Relaxed crystal structures

Na7AsTe2 (I4/mmm), relaxed in r2SCAN:
{"group": "I4/mmm", "cell": {"a": 5.041, "c": 22.126}, "sites": [["As", "2a", 0, 0, 0], ["Na", "2b", 0, 0, 0.5], ["Te", "4e", 0, 0, 0.3334], ["Na", "8g", 0, 0.5, 0.0849], ["Na", "4d", 0, 0.5, 0.25]]}

Na3BAs2 (Ibam), relaxed in r2SCAN:
{"group": "Ibam", "cell": {"a": 13.605, "b": 5.518, "c": 8.207}, "sites": [["B", "4c", 0, 0, 0], ["Na", "4b", 0.5, 0, 0.25], ["Na", "8j", 0.3241, 0.2164, 0], ["As", "8j", 0.1081, 0.211, 0]]}

Na2LiAs (F-43m), relaxed in r2SCAN:
{"group": "F-43m", "cell": {"a": 6.761}, "sites": [["As", "4a", 0, 0, 0], ["Na", "4b", 0.5, 0.5, 0.5], ["Li", "4c", 0.25, 0.25, 0.25], ["Na", "4d", 0.75, 0.75, 0.75]]}
